Relaxed surfaces of BeSiN2 (Pna21)

Miller indices refer to the conventional cell with roughly a = 5.0 Å, b = 5.7 Å, c = 4.7 Å. A slab's termination, or an adsorbate's site, needn't be the most stable one. Unless it was free, the lattice is the bulk crystal's, which may come from another functional.

A (320) slab (32 Be, 64 N and 32 Si atoms), relaxed in r2SCAN with the first 48 atoms held:
128
Lattice="4.6729 0 0 0 19.8874 0 0 0 25.2181" pbc="T T F"
N 1.745 12.016 11.146
Si 2.332 0.407 11.165
N 4.082 0.408 11.2
N 1.771 2.057 11.188
Be 4.67 2.067 11.172
Be 2.334 5.383 11.175
N 4.107 5.364 11.176
Be 4.67 7.041 11.171
N 1.771 7.059 11.17
Be 2.334 10.357 11.173
N 4.107 10.367 11.158
Si 4.669 12.016 11.181
Si 2.332 15.322 11.165
N 4.082 15.352 11.183
N 1.745 16.959 11.163
Si 4.669 16.989 11.18
Si 2.332 2.892 12.6
N 4.082 2.922 12.618
N 1.745 4.529 12.598
Si 4.669 4.559 12.615
Si 2.332 7.865 12.6
N 4.082 7.865 12.635
N 1.771 9.514 12.623
Be 4.67 9.524 12.607
Be 2.334 12.84 12.61
N 4.107 12.822 12.611
N 1.771 14.517 12.605
Be 4.67 14.498 12.606
Be 2.334 17.815 12.609
N 4.107 17.824 12.593
N 1.745 19.473 12.581
Si 4.669 19.474 12.616
Be 2.334 0.41 14.045
N 4.107 0.392 14.046
N 1.771 2.087 14.04
Be 4.67 2.068 14.041
Be 2.334 5.384 14.044
N 4.107 5.394 14.028
N 1.745 7.043 14.016
Si 2.332 10.35 14.035
N 1.745 11.987 14.033
Si 2.332 15.322 14.035
Be 4.67 16.981 14.042
Si 4.669 7.044 14.051
N 4.082 10.379 14.053
Si 4.669 12.016 14.05
N 4.082 15.322 14.07
N 1.771 16.971 14.058
N 4.033 2.968 6.942
N 1.678 19.419 6.947
Be 0.101 4.393 7.045
N 1.687 4.514 6.964
N 4.048 17.84 6.951
Be 2.452 3.11 7.076
Si 2.416 17.944 7.115
Be 0.072 19.318 7.146
Si 4.651 2.107 8.224
Si 2.3 5.423 8.23
N 1.71 16.88 8.21
Si 2.323 0.447 8.269
N 4.07 0.438 8.296
N 1.73 2.045 8.286
N 4.063 5.419 8.338
N 4.03 15.295 8.348
Si 4.623 16.829 8.26
N 1.694 7.011 8.38
N 4.029 10.428 8.385
N 1.694 11.981 8.371
Be 2.437 10.553 8.509
Be 0.104 11.856 8.479
Be 2.472 15.391 8.53
Be 0.098 6.912 8.57
Be 4.666 14.461 9.614
Be 2.341 2.928 9.717
N 4.115 2.886 9.749
Si 0.003 4.537 9.729
N 1.753 4.559 9.746
Si 2.322 7.876 9.679
N 1.736 9.498 9.733
Si 4.66 9.551 9.663
Si 2.324 12.836 9.658
N 4.128 17.794 9.736
Be 0.001 19.451 9.724
N 1.782 19.489 9.741
N 4.072 7.893 9.75
N 4.07 12.849 9.781
N 1.756 14.495 9.767
Be 2.37 17.834 9.79
Be 2.359 7.938 15.397
Be 2.336 12.851 15.388
Si 0.002 14.486 15.434
Si 2.301 2.887 15.479
N 1.717 4.522 15.536
Be 4.642 4.586 15.491
N 4.112 7.842 15.508
Be 4.666 9.527 15.48
N 1.77 9.551 15.493
N 4.096 12.846 15.495
N 1.743 14.47 15.468
N 4.055 17.815 15.521
N 1.719 19.425 15.499
Si 4.644 19.423 15.483
N 4.044 2.945 15.565
Si 2.293 17.752 15.55
Be 2.394 0.5 16.657
Si 0.063 1.886 16.677
Si 2.435 5.532 16.66
Be 0.145 16.869 16.671
N 1.7 2.008 16.848
N 4.001 0.42 16.858
N 4.052 5.419 16.885
Be 4.65 11.943 16.911
N 4.077 15.338 16.929
N 1.698 16.954 16.894
N 1.69 6.97 17.037
Si 4.618 7.052 17.01
Si 2.32 10.31 16.964
N 4.058 10.371 16.984
N 1.714 11.966 16.99
Be 2.31 15.472 16.953
Si 2.401 13.004 18.097
Si 0.07 14.371 18.133
Be 2.417 8.003 18.168
N 4.004 7.89 18.34
N 1.688 9.438 18.276
Si 4.659 9.491 18.445
N 4.019 12.902 18.396
N 1.69 14.475 18.405
